Relaxed structures from a DFT study of Ti on Si's site at the Si core of the basal 30° Shockley partial in SiC (P63mc)

They can include metastable forms and reference structures, such as a clean host or a free molecule. Learned potentials proposed many of the starting structures, and made any amorphous part.

The defect in the dipole's cell (C448Si447Ti, charge -2, net moment 2 μB), relaxed in r2SCAN:
896
Lattice="19.1785 -20.1684 -0.681 18.2296 20.1684 0.7312 0 0 12.3107" pbc="T T T"
C 20.699 -0.312 0.023
Si 11.868 0.265 0.047
Si 17.146 0.311 0.037
Si 20.816 -2.2 0.142
C 15.395 -0.33 0.091
C 17.271 -17.956 0.183
Si 20.832 -17.334 0.189
C 20.888 -15.442 0.246
C 20.895 -5.355 0.247
Si 19.105 -4.729 0.233
C 19.048 -2.835 0.164
C 24.415 -2.827 0.196
Si 15.491 -2.219 0.196
Si 26.193 -2.142 0.209
C 15.554 -15.433 0.28
Si 19.112 -14.812 0.256
C 19.143 -12.914 0.291
C 24.503 -12.928 0.315
Si 15.585 -12.29 0.324
Si 20.926 -12.291 0.292
C 15.594 -10.402 0.325
C 20.932 -10.399 0.304
Si 17.37 -9.773 0.303
Si 22.714 -9.764 0.325
C 17.362 -7.878 0.286
C 22.705 -7.865 0.32
Si 15.583 -7.261 0.3
Si 20.919 -7.245 0.287
C 15.562 -5.375 0.274
Si 13.782 -4.756 0.313
Si 24.465 -4.706 0.285
C 13.741 -2.862 0.277
Si 10.249 -2.317 0.336
C 13.808 -12.901 0.364
C 10.257 -10.387 0.428
C 26.288 -10.406 0.385
Si 12.037 -9.774 0.376
C 12.033 -7.89 0.357
Si 10.253 -7.286 0.417
Si 26.284 -7.212 0.393
C 10.249 -5.412 0.421
C 26.278 -5.305 0.362
Si 28.07 -9.77 0.45
C 28.066 -7.861 0.476
Si 8.478 -4.784 0.495
Si 29.895 -4.712 0.548
C 8.486 -2.906 0.533
C 31.676 -5.359 0.594
C 29.948 -2.833 0.614
Si 4.996 -2.22 0.647
Si 8.664 0.249 0.59
C 3.219 -2.845 0.661
Si 31.752 -2.188 0.686
C 5.073 -0.327 0.744
C 31.906 -0.297 0.838
Si 3.323 0.314 0.772
Si 35.422 0.322 0.829
Si 30.156 0.338 0.901
C 3.425 2.203 0.868
Si 7.048 2.786 0.934
C 8.847 2.115 0.987
C 30.209 2.244 1.014
Si 33.735 2.843 0.951
C 7.091 4.684 0.995
Si 5.302 5.336 0.963
Si 7.112 7.859 1.041
Si 28.47 2.96 1.137
Si 10.697 5.295 1.122
Si 32.016 5.371 1.065
C 10.691 7.21 1.125
C 28.5 4.837 1.172
Si 26.716 5.417 1.242
C 26.71 7.301 1.235
Si 12.472 7.852 1.206
Si 28.491 7.904 1.174
C 12.465 9.751 1.215
Si 24.927 10.399 1.229
C 24.928 12.282 1.223
Si 12.473 12.92 1.246
C 24.994 2.254 1.325
C 12.498 4.683 1.259
C 23.179 4.756 1.328
Si 16.078 5.348 1.33
Si 21.406 5.371 1.348
C 16.053 7.245 1.285
C 21.383 7.266 1.312
Si 17.829 7.875 1.306
Si 23.154 7.898 1.287
C 17.818 9.765 1.292
C 23.149 9.779 1.268
Si 14.249 10.388 1.261
Si 19.597 10.399 1.293
C 14.255 12.287 1.28
C 19.603 12.292 1.298
Si 17.827 12.916 1.306
Si 23.158 12.909 1.269
C 17.852 14.804 1.336
C 23.173 14.792 1.299
Si 16.079 15.439 1.334
Si 21.409 15.432 1.334
C 14.34 2.189 1.425
C 19.704 2.215 1.437
Si 12.523 2.785 1.355
Si 17.919 2.836 1.432
Si 23.229 2.862 1.381
C 17.865 4.726 1.362
C 16.133 17.333 1.393
Si 17.92 17.966 1.411
Si 19.808 0.319 1.548
Si 25.105 0.345 1.455
C 18.006 19.859 1.488
C 18.057 -0.322 1.583
C 23.338 -0.293 1.552
Si 14.452 0.298 1.603
C 19.931 -17.959 1.714
Si 18.165 -17.328 1.732
C 16.392 -2.846 1.736
C 21.726 -2.824 1.703
Si 18.15 -2.21 1.692
Si 23.502 -2.176 1.698
C 12.662 -0.352 1.695
C 18.216 -15.438 1.789
Si 16.446 -14.807 1.82
Si 21.793 -14.816 1.795
C 21.82 -12.916 1.829
Si 18.252 -12.292 1.834
C 18.261 -10.401 1.84
Si 20.039 -9.768 1.84
C 14.695 -7.879 1.848
C 20.03 -7.872 1.827
Si 18.248 -7.253 1.819
C 18.225 -5.364 1.784
C 23.577 -5.344 1.827
Si 16.442 -4.739 1.795
Si 21.782 -4.717 1.78
C 27.198 -2.73 1.828
Si 12.828 -2.234 1.808
C 16.473 -12.912 1.854
Si 12.926 -12.275 1.914
Si 23.607 -12.295 1.852
C 12.929 -10.394 1.906
C 23.61 -10.398 1.87
Si 14.703 -9.771 1.867
Si 25.394 -9.761 1.915
C 25.387 -7.851 1.922
Si 12.913 -7.266 1.884
Si 23.596 -7.233 1.865
C 12.894 -5.378 1.868
Si 11.113 -4.758 1.944
Si 27.187 -4.654 1.909
Si 9.365 -9.775 1.975
C 9.362 -7.897 1.962
Si 7.589 -7.276 2.022
Si 28.963 -7.228 2.034
C 7.597 -5.4 2.044
C 11.066 -2.831 1.95
C 28.97 -5.331 2.052
Si 5.837 -4.749 2.103
Si 7.664 -2.258 2.115
Si 29.041 -2.156 2.132
Si 32.581 -4.722 2.155
C 5.875 -2.856 2.16
C 32.638 -2.829 2.222
Si 2.346 -2.207 2.211
C 7.826 -0.367 2.193
Si 34.432 -2.199 2.261
C 2.421 -0.314 2.288
Si 0.667 0.32 2.31
Si 6.024 0.289 2.273
Si 27.59 0.562 2.278
C 29.252 -0.291 2.422
C 34.534 -0.307 2.36
Si 32.775 0.332 2.393
C 6.125 2.175 2.441
Si 4.343 2.821 2.425
C 32.85 2.221 2.488
C 4.395 4.713 2.485
Si 9.781 2.728 2.618
Si 31.094 2.863 2.552
C 9.791 4.645 2.626
C 31.13 4.755 2.612
Si 8.001 5.309 2.559
C 8.009 7.22 2.586
C 27.616 2.376 2.707
Si 29.375 5.423 2.694
C 29.381 7.304 2.707
Si 9.793 7.848 2.654
C 9.787 9.752 2.679
Si 11.569 10.391 2.745
Si 25.856 2.917 2.828
C 25.827 4.796 2.803
Si 13.396 5.328 2.8
Si 24.057 5.396 2.849
C 13.376 7.229 2.761
C 24.043 7.285 2.824
Si 15.155 7.865 2.812
Si 20.495 7.884 2.848
Si 25.821 7.901 2.779
C 15.144 9.757 2.806
C 20.485 9.771 2.831
C 25.815 9.779 2.76
Si 16.926 10.394 2.829
Si 22.262 10.403 2.811
C 11.569 12.296 2.77
C 16.932 12.29 2.841
C 22.267 12.292 2.811
Si 15.152 12.915 2.828
Si 20.495 12.915 2.838
C 11.607 2.135 2.896
C 22.354 2.231 2.942
C 15.191 4.713 2.87
C 20.526 4.736 2.899
Si 18.747 5.36 2.894
C 18.721 7.255 2.852
C 15.179 14.805 2.858
C 20.516 14.801 2.867
Si 18.748 15.437 2.884
C 18.795 17.33 2.94
C 26.045 -0.255 3.034
C 17.036 2.206 2.98
Si 15.24 2.823 2.953
Si 20.58 2.846 2.961
C 15.402 -0.334 3.135
C 20.7 -0.31 3.109
Si 17.149 0.31 3.095
Si 22.455 0.334 3.065
C 19.049 -2.833 3.245
Si 20.817 -2.197 3.222
C 17.271 -17.955 3.262
Si 20.834 -17.334 3.265
C 20.89 -15.442 3.323
Si 19.113 -14.811 3.333
C 15.563 -5.375 3.348
C 20.895 -5.354 3.327
Si 19.105 -4.728 3.312
C 13.742 -2.867 3.334
C 24.443 -2.792 3.27
Si 15.491 -2.222 3.261
Si 26.232 -2.111 3.293
Si 11.791 0.255 3.296
C 15.556 -15.432 3.359
C 13.81 -12.901 3.442
C 19.143 -12.913 3.368
C 24.501 -12.925 3.393
Si 15.586 -12.289 3.401
Si 20.926 -12.291 3.369
C 15.594 -10.402 3.4
C 20.932 -10.399 3.381
Si 17.37 -9.772 3.38
Si 22.714 -9.765 3.403
C 12.033 -7.891 3.434
C 17.362 -7.878 3.362
C 22.704 -7.865 3.4
Si 15.583 -7.261 3.377
Si 20.918 -7.244 3.365
C 26.28 -5.304 3.44
Si 13.783 -4.758 3.385
Si 24.477 -4.689 3.36
C 10.256 -10.386 3.506
C 26.288 -10.406 3.463
Si 12.037 -9.775 3.452
Si 28.07 -9.77 3.529
Si 10.252 -7.287 3.485
Si 26.284 -7.211 3.471
C 10.247 -5.415 3.492
C 28.065 -7.861 3.554
Si 8.476 -4.79 3.583
Si 29.89 -4.7 3.62
C 8.474 -2.917 3.644
Si 10.228 -2.316 3.597
C 31.672 -5.354 3.671
C 3.22 -2.845 3.733
C 29.935 -2.808 3.68
Si 4.998 -2.22 3.716
Si 31.745 -2.184 3.763
C 5.083 -0.326 3.787
Si 3.328 0.314 3.828
Si 8.592 0.264 3.839
C 31.861 -0.292 3.912
Si 35.422 0.323 3.909
C 3.428 2.202 3.942
Si 30.097 0.355 3.962
Si 7.033 2.802 4.019
Si 33.737 2.845 4.03
Si 5.298 5.341 4.041
C 8.812 2.139 4.083
C 30.205 2.244 4.095
C 7.083 4.695 4.074
Si 32.018 5.373 4.144
Si 7.111 7.859 4.119
C 10.217 -0.506 4.158
Si 28.474 2.934 4.214
C 28.491 4.812 4.245
Si 10.699 5.296 4.197
C 10.691 7.21 4.201
C 12.503 4.687 4.33
Si 26.716 5.412 4.322
C 26.711 7.297 4.312
Si 12.473 7.851 4.284
Si 28.49 7.906 4.253
C 12.465 9.751 4.293
C 23.149 9.778 4.344
Si 14.248 10.389 4.338
Si 24.927 10.399 4.305
C 24.929 12.283 4.299
Si 12.471 12.923 4.323
Si 23.158 12.909 4.344
C 24.996 2.262 4.4
Si 12.536 2.795 4.426
C 17.863 4.725 4.44
C 23.182 4.755 4.405
Si 16.076 5.347 4.408
Si 21.407 5.372 4.424
C 16.052 7.244 4.363
C 21.384 7.266 4.389
Si 17.828 7.875 4.384
Si 23.156 7.896 4.364
C 17.818 9.765 4.37
Si 19.597 10.399 4.37
C 14.253 12.289 4.357
C 19.603 12.292 4.376
Si 17.827 12.916 4.384
C 17.853 14.804 4.414
C 23.174 14.793 4.372
Si 16.08 15.439 4.412
Si 21.409 15.432 4.409
Si 25.136 0.37 4.533
C 14.356 2.191 4.497
C 19.7 2.216 4.514
Si 17.916 2.834 4.51
Si 23.227 2.863 4.456
C 16.134 17.332 4.472
Si 17.921 17.966 4.49
C 23.374 -0.287 4.616
Si 19.798 0.32 4.625
C 18.006 19.859 4.569
C 18.039 -0.32 4.662
Si 14.536 0.297 4.665
C 19.936 -17.96 4.791
Si 18.168 -17.328 4.808
C 16.381 -2.842 4.814
C 21.735 -2.818 4.779
Si 18.143 -2.208 4.769
Si 23.513 -2.171 4.773
C 12.846 -0.367 4.752
C 18.218 -15.438 4.866
Si 16.448 -14.805 4.897
Si 21.79 -14.812 4.873
C 16.474 -12.909 4.931
C 21.819 -12.914 4.907
Si 18.253 -12.291 4.912
Si 23.607 -12.295 4.93
C 18.26 -10.401 4.918
C 23.61 -10.398 4.949
Si 14.708 -9.777 4.945
Si 20.039 -9.768 4.917
C 14.705 -7.892 4.925
C 20.029 -7.872 4.905
Si 18.246 -7.252 4.896
Si 23.598 -7.229 4.941
C 12.927 -5.418 4.945
C 18.221 -5.363 4.862
C 23.582 -5.335 4.9
Si 16.437 -4.737 4.873
Si 21.786 -4.713 4.857
C 27.197 -2.733 4.909
Si 12.873 -2.261 4.882
Si 12.926 -12.276 4.991
C 12.929 -10.394 4.984
Si 25.393 -9.76 4.992
C 9.364 -7.888 5.04
C 25.387 -7.85 4.999
Si 12.93 -7.286 4.961
Si 11.153 -4.837 5.018
Si 27.187 -4.655 4.987
C 11.166 -3.008 5.02
Si 9.366 -9.77 5.053
Si 7.588 -7.277 5.101
Si 28.963 -7.225 5.11
C 7.589 -5.404 5.124
C 28.972 -5.325 5.126
Si 5.828 -4.755 5.181
Si 32.579 -4.72 5.232
C 5.843 -2.869 5.24
Si 7.601 -2.25 5.197
Si 29.025 -2.15 5.207
C 32.633 -2.827 5.296
Si 2.354 -2.207 5.288
Si 34.429 -2.198 5.336
C 7.614 -0.358 5.293
C 2.441 -0.314 5.364
C 34.522 -0.305 5.431
Si 0.678 0.32 5.386
Si 5.928 0.304 5.364
C 29.182 -0.275 5.465
Si 32.759 0.332 5.461
C 6.101 2.188 5.521
Si 4.333 2.832 5.505
C 32.847 2.222 5.563
Si 31.091 2.862 5.632
C 4.389 4.721 5.563
Si 8.002 5.31 5.636
Si 9.799 2.741 5.685
C 9.797 4.652 5.702
C 31.128 4.754 5.687
C 8.009 7.221 5.664
Si 9.793 7.847 5.731
C 27.588 2.379 5.76
Si 29.372 5.417 5.767
C 13.374 7.227 5.84
C 29.379 7.299 5.78
C 9.788 9.752 5.757
C 25.816 9.781 5.837
Si 11.569 10.392 5.822
C 11.569 12.297 5.848
C 10.243 -0.515 5.898
Si 25.836 2.928 5.906
C 25.823 4.8 5.883
Si 13.393 5.325 5.881
Si 24.054 5.399 5.928
C 18.721 7.255 5.929
C 24.042 7.286 5.902
Si 15.154 7.864 5.889
Si 20.495 7.884 5.926
Si 25.821 7.902 5.857
C 15.144 9.757 5.884
C 20.486 9.771 5.908
Si 16.925 10.394 5.906
Si 22.263 10.403 5.888
C 16.931 12.29 5.918
C 22.268 12.293 5.888
Si 15.151 12.916 5.906
Si 20.496 12.916 5.915
C 15.178 14.806 5.935
C 20.518 14.802 5.945
C 11.638 2.154 5.955
C 22.355 2.232 6.016
Si 15.236 2.822 6.033
Si 20.579 2.846 6.036
C 15.189 4.712 5.95
C 20.527 4.737 5.975
Si 18.747 5.36 5.97
Si 18.75 15.437 5.961
C 18.8 17.33 6.017
C 26.007 -0.267 6.11
Si 22.462 0.336 6.132
Si 27.646 0.569 6.059
C 17.033 2.206 6.062
C 15.393 -0.33 6.246
C 20.705 -0.31 6.175
Si 11.867 0.265 6.203
Si 17.144 0.311 6.192
C 17.272 -17.954 6.336
Si 20.833 -17.333 6.345
C 19.051 -2.833 6.319
Si 20.819 -2.197 6.296
C 15.556 -15.431 6.434
C 20.889 -15.442 6.401
Si 19.113 -14.811 6.412
C 19.143 -12.913 6.446
Si 20.926 -12.291 6.447
C 17.362 -7.878 6.441
Si 20.919 -7.243 6.442
C 15.562 -5.375 6.429
C 20.896 -5.353 6.402
Si 19.106 -4.727 6.388
Si 24.476 -4.69 6.439
C 13.741 -2.862 6.432
C 24.44 -2.793 6.351
Si 15.491 -2.219 6.351
Si 26.227 -2.131 6.379
C 13.81 -12.901 6.518
C 24.503 -12.928 6.47
Si 15.586 -12.289 6.479
C 15.594 -10.402 6.48
C 20.933 -10.398 6.459
C 26.288 -10.405 6.54
Si 12.037 -9.774 6.531
Si 17.37 -9.772 6.458
Si 22.714 -9.763 6.48
C 12.033 -7.89 6.512
C 22.705 -7.862 6.475
Si 15.583 -7.261 6.455
Si 26.284 -7.211 6.549
C 26.28 -5.303 6.518
Si 13.782 -4.756 6.468
Si 10.248 -2.317 6.492
C 10.257 -10.386 6.582
Si 28.07 -9.769 6.605
C 28.066 -7.86 6.63
Si 10.253 -7.285 6.573
C 10.249 -5.412 6.577
Si 8.478 -4.784 6.65
C 31.671 -5.352 6.748
Si 29.89 -4.696 6.695
C 8.486 -2.906 6.689
Si 8.664 0.249 6.745
C 3.22 -2.845 6.817
C 29.932 -2.801 6.751
Si 4.997 -2.22 6.802
Si 31.744 -2.182 6.838
C 5.074 -0.327 6.899
Si 3.324 0.314 6.927
C 31.858 -0.291 6.98
Si 35.425 0.324 6.978
C 3.426 2.203 7.023
Si 30.091 0.354 7.051
C 8.847 2.115 7.142
Si 7.048 2.786 7.09
Si 33.738 2.847 7.105
Si 5.302 5.336 7.118
C 30.198 2.247 7.17
C 7.091 4.684 7.15
Si 32.018 5.373 7.22
Si 7.112 7.859 7.197
Si 28.464 2.942 7.293
C 28.491 4.819 7.318
Si 10.697 5.295 7.278
C 10.691 7.21 7.28
Si 28.49 7.906 7.327
C 12.497 4.683 7.415
Si 26.715 5.415 7.403
C 16.052 7.245 7.44
C 26.71 7.299 7.39
Si 12.472 7.852 7.362
Si 23.155 7.897 7.442
C 12.465 9.751 7.37
C 17.818 9.765 7.448
C 23.149 9.778 7.422
Si 14.248 10.39 7.416
Si 19.597 10.399 7.448
Si 24.927 10.399 7.384
C 14.253 12.289 7.435
C 24.928 12.282 7.378
Si 12.47 12.924 7.401
Si 23.158 12.909 7.424
C 24.99 2.258 7.478
Si 12.523 2.785 7.51
Si 23.223 2.864 7.535
C 17.864 4.726 7.517
C 23.18 4.756 7.484
Si 16.078 5.349 7.485
Si 21.406 5.372 7.502
C 21.383 7.266 7.467
Si 17.828 7.875 7.461
C 19.603 12.292 7.453
Si 17.827 12.916 7.461
C 17.853 14.804 7.491
C 23.173 14.792 7.454
Si 16.08 15.44 7.488
Si 21.409 15.432 7.489
C 16.134 17.333 7.546
Si 25.102 0.362 7.625
C 14.34 2.19 7.58
C 19.703 2.216 7.59
Si 17.918 2.836 7.587
Si 17.921 17.966 7.565
C 18.008 19.859 7.64
C 18.055 -0.321 7.735
C 23.35 -0.29 7.692
Si 19.805 0.32 7.697
Si 18.15 -2.209 7.845
Si 14.451 0.298 7.758
C 19.932 -17.959 7.869
Si 18.166 -17.328 7.886
C 18.217 -15.438 7.944
C 18.224 -5.364 7.938
Si 16.441 -4.739 7.95
Si 21.784 -4.715 7.935
C 16.392 -2.846 7.89
C 21.73 -2.82 7.856
Si 23.506 -2.173 7.855
C 12.662 -0.352 7.851
Si 16.446 -14.807 7.975
Si 21.793 -14.816 7.95
C 16.473 -12.911 8.009
C 21.82 -12.916 7.984
Si 18.253 -12.291 7.99
Si 23.607 -12.295 8.007
C 18.261 -10.401 7.995
C 23.61 -10.398 8.025
Si 14.703 -9.771 8.022
Si 20.039 -9.768 7.994
C 14.695 -7.879 8.003
C 20.03 -7.872 7.982
Si 12.913 -7.266 8.039
Si 18.248 -7.252 7.973
Si 23.597 -7.23 8.018
C 12.894 -5.378 8.023
C 23.581 -5.336 7.978
C 27.2 -2.733 7.988
Si 12.828 -2.234 7.964
Si 12.926 -12.274 8.067
C 12.93 -10.393 8.061
Si 9.365 -9.774 8.13
Si 25.394 -9.76 8.07
C 9.362 -7.896 8.117
C 25.387 -7.85 8.077
Si 11.113 -4.758 8.099
Si 27.189 -4.656 8.066
C 11.066 -2.831 8.106
Si 7.589 -7.276 8.177
Si 28.964 -7.226 8.186
C 7.597 -5.4 8.199
C 28.973 -5.328 8.201
Si 5.837 -4.749 8.258
Si 32.581 -4.72 8.308
C 5.875 -2.856 8.316
Si 7.664 -2.258 8.27
Si 29.038 -2.151 8.295
C 7.826 -0.367 8.348
C 32.637 -2.827 8.369
Si 2.346 -2.207 8.366
Si 34.432 -2.197 8.41
C 2.421 -0.314 8.443
Si 6.024 0.289 8.428
C 34.535 -0.305 8.5
Si 0.667 0.321 8.463
Si 32.775 0.334 8.527
C 29.231 -0.291 8.577
C 6.125 2.175 8.596
C 32.85 2.224 8.634
Si 4.343 2.821 8.58
C 4.395 4.713 8.641
Si 31.092 2.863 8.708
Si 8.001 5.309 8.714
C 8.009 7.221 8.741
C 27.592 2.403 8.836
Si 9.781 2.728 8.773
C 9.791 4.645 8.781
C 31.128 4.756 8.761
Si 29.373 5.425 8.841
Si 9.793 7.848 8.809
C 9.787 9.753 8.834
C 13.376 7.229 8.916
C 29.381 7.307 8.853
Si 25.82 7.902 8.935
C 25.815 9.78 8.914
Si 11.569 10.391 8.9
C 11.57 12.296 8.925
Si 25.841 2.926 8.986
C 15.191 4.713 9.025
C 25.82 4.801 8.961
Si 13.396 5.328 8.956
Si 18.746 5.36 9.049
Si 24.054 5.4 9.007
C 18.72 7.255 9.007
C 24.041 7.287 8.98
Si 15.155 7.865 8.967
Si 20.494 7.884 9.004
C 15.144 9.757 8.961
C 20.485 9.771 8.985
Si 16.926 10.394 8.984
Si 22.262 10.403 8.965
C 16.932 12.29 8.995
C 22.267 12.292 8.965
Si 15.152 12.916 8.983
Si 20.495 12.915 8.993
C 15.179 14.806 9.012
C 20.516 14.802 9.023
Si 18.747 15.437 9.039
C 11.607 2.135 9.051
C 17.036 2.206 9.136
C 22.352 2.231 9.095
Si 15.24 2.823 9.108
Si 20.578 2.847 9.115
C 20.525 4.737 9.053
C 18.795 17.33 9.095
C 25.985 -0.274 9.159
Si 17.15 0.31 9.249
Si 22.443 0.335 9.21
Si 27.658 0.576 9.195
C 15.402 -0.334 9.29
C 20.692 -0.312 9.253
C 17.271 -17.956 9.415
Si 20.834 -17.334 9.42
C 19.047 -2.834 9.398
C 24.435 -2.797 9.429
Si 15.491 -2.222 9.416
Si 20.815 -2.198 9.375
C 15.554 -15.433 9.512
C 20.889 -15.442 9.478
Si 19.113 -14.812 9.489
C 19.143 -12.914 9.524
C 24.501 -12.925 9.548
Si 20.926 -12.291 9.525
C 20.932 -10.399 9.536
Si 17.37 -9.773 9.535
C 17.362 -7.879 9.517
Si 15.583 -7.261 9.532
Si 20.918 -7.244 9.519
C 15.563 -5.375 9.503
C 20.894 -5.355 9.479
Si 13.783 -4.758 9.54
Si 19.105 -4.728 9.466
Si 24.475 -4.693 9.518
C 13.742 -2.867 9.489
Si 26.221 -2.125 9.452
Si 11.791 0.255 9.451
C 13.808 -12.901 9.596
Si 15.585 -12.289 9.556
C 15.594 -10.402 9.555
C 26.288 -10.406 9.618
Si 12.037 -9.774 9.607
Si 22.714 -9.765 9.557
C 12.033 -7.89 9.589
C 22.704 -7.866 9.551
Si 10.253 -7.287 9.641
Si 26.284 -7.211 9.627
C 10.248 -5.415 9.647
C 26.28 -5.304 9.596
C 10.257 -10.386 9.661
Si 28.07 -9.769 9.683
C 28.066 -7.86 9.708
Si 8.476 -4.79 9.739
C 31.677 -5.359 9.825
Si 29.897 -4.71 9.77
C 8.474 -2.917 9.8
C 29.948 -2.829 9.821
Si 10.228 -2.316 9.752
C 3.22 -2.844 9.888
Si 4.998 -2.22 9.871
Si 31.754 -2.18 9.912
C 5.082 -0.326 9.943
C 31.907 -0.291 10.043
Si 3.327 0.314 9.984
Si 8.592 0.264 9.994
Si 30.139 0.336 10.125
Si 35.422 0.323 10.059
C 3.428 2.202 10.098
C 8.812 2.139 10.238
C 30.209 2.243 10.246
Si 7.033 2.802 10.175
Si 33.736 2.844 10.182
C 7.083 4.695 10.229
Si 5.298 5.341 10.196
C 10.217 -0.506 10.314
Si 32.015 5.372 10.297
Si 7.111 7.859 10.274
Si 28.468 2.949 10.37
C 28.5 4.836 10.386
Si 10.699 5.295 10.352
C 10.691 7.21 10.356
Si 12.473 7.851 10.439
Si 28.49 7.905 10.405
C 12.466 9.751 10.448
C 12.503 4.687 10.486
Si 26.718 5.416 10.479
C 16.052 7.244 10.518
C 21.382 7.266 10.545
C 26.71 7.301 10.467
Si 17.828 7.875 10.539
Si 23.154 7.899 10.52
C 17.818 9.764 10.525
C 23.149 9.78 10.499
Si 14.249 10.389 10.494
Si 19.597 10.399 10.526
Si 24.927 10.4 10.461
C 14.255 12.287 10.512
C 19.603 12.292 10.532
C 24.929 12.283 10.455
Si 12.473 12.921 10.479
Si 17.827 12.916 10.539
Si 23.158 12.909 10.5
C 23.174 14.793 10.527
C 24.991 2.254 10.557
Si 12.537 2.795 10.581
Si 23.226 2.862 10.614
C 17.863 4.725 10.595
C 23.178 4.756 10.561
Si 16.077 5.347 10.563
Si 21.405 5.372 10.58
C 17.852 14.804 10.569
Si 16.079 15.44 10.567
Si 21.409 15.432 10.564
C 16.133 17.333 10.625
Si 17.92 17.966 10.644
Si 25.076 0.342 10.691
C 14.357 2.191 10.652
C 19.702 2.215 10.67
Si 17.916 2.834 10.666
C 18.006 19.859 10.721
C 18.039 -0.32 10.816
C 23.324 -0.295 10.76
Si 14.537 0.297 10.821
Si 19.798 0.319 10.779
C 19.934 -17.96 10.946
C 21.725 -2.824 10.932
Si 18.143 -2.209 10.924
Si 23.501 -2.178 10.934
C 12.847 -0.367 10.908
Si 18.166 -17.33 10.964
C 18.217 -15.439 11.022
Si 21.789 -14.812 11.029
C 18.221 -5.364 11.017
Si 16.437 -4.737 11.028
Si 21.782 -4.718 11.012
C 16.381 -2.842 10.969
Si 12.873 -2.261 11.038
Si 16.445 -14.807 11.053
C 16.472 -12.911 11.087
C 21.819 -12.914 11.062
Si 12.925 -12.275 11.146
Si 18.252 -12.292 11.067
Si 23.606 -12.295 11.085
C 12.93 -10.393 11.139
C 18.26 -10.401 11.073
C 23.61 -10.398 11.103
Si 14.708 -9.777 11.1
Si 20.038 -9.769 11.072
Si 25.394 -9.761 11.148
C 14.706 -7.892 11.081
C 20.029 -7.872 11.06
Si 12.93 -7.286 11.117
Si 18.246 -7.253 11.051
Si 23.596 -7.234 11.094
C 12.927 -5.418 11.101
C 23.577 -5.345 11.053
Si 27.19 -4.655 11.143
C 27.207 -2.728 11.064
Si 9.366 -9.771 11.209
C 9.364 -7.889 11.196
C 25.387 -7.852 11.155
Si 11.154 -4.837 11.173
C 11.167 -3.008 11.175
Si 7.588 -7.278 11.256
Si 28.964 -7.227 11.265
C 7.589 -5.404 11.28
C 28.976 -5.328 11.282
Si 5.828 -4.755 11.337
Si 32.58 -4.722 11.387
C 5.843 -2.869 11.395
C 32.635 -2.828 11.45
Si 7.601 -2.25 11.352
Si 2.353 -2.207 11.444
Si 29.08 -2.181 11.365
C 7.614 -0.358 11.448
Si 34.431 -2.198 11.491
C 2.439 -0.314 11.519
Si 0.675 0.319 11.541
Si 5.928 0.304 11.519
C 29.417 -0.385 11.639
C 34.535 -0.307 11.586
Si 32.777 0.33 11.609
C 6.101 2.188 11.676
C 32.85 2.22 11.716
Si 4.333 2.832 11.66
C 4.388 4.721 11.719
Si 9.799 2.741 11.841
Si 31.092 2.862 11.783
C 31.128 4.755 11.841
Si 8.002 5.31 11.791
C 8.009 7.221 11.819
Ti 27.667 0.504 11.937
C 27.6 2.503 11.925
C 9.797 4.652 11.858
Si 29.372 5.422 11.919
C 29.381 7.304 11.935
Si 9.793 7.847 11.886
C 9.788 9.752 11.912
C 25.811 4.815 12.037
Si 13.393 5.325 12.037
C 13.374 7.227 11.995
Si 15.154 7.864 12.045
Si 25.819 7.903 12.012
C 15.144 9.756 12.039
C 25.816 9.782 11.992
Si 11.569 10.391 11.978
Si 22.263 10.404 12.043
C 11.57 12.295 12.003
C 22.268 12.293 12.043
C 10.243 -0.515 12.054
C 11.638 2.154 12.111
Si 25.844 2.935 12.066
C 15.189 4.712 12.106
C 20.526 4.736 12.131
Si 18.747 5.36 12.126
Si 24.05 5.406 12.083
C 18.721 7.255 12.085
C 24.038 7.292 12.057
Si 20.495 7.884 12.081
C 20.486 9.771 12.063
Si 16.925 10.394 12.062
C 16.932 12.29 12.073
Si 15.152 12.915 12.061
Si 20.495 12.916 12.071
C 15.179 14.806 12.091
C 20.518 14.803 12.1
Si 18.749 15.438 12.117
C 25.858 -0.345 12.24
C 17.034 2.206 12.218
C 22.355 2.23 12.174
Si 15.236 2.822 12.189
Si 20.581 2.846 12.193
C 18.798 17.331 12.173
Si 22.453 0.332 12.296
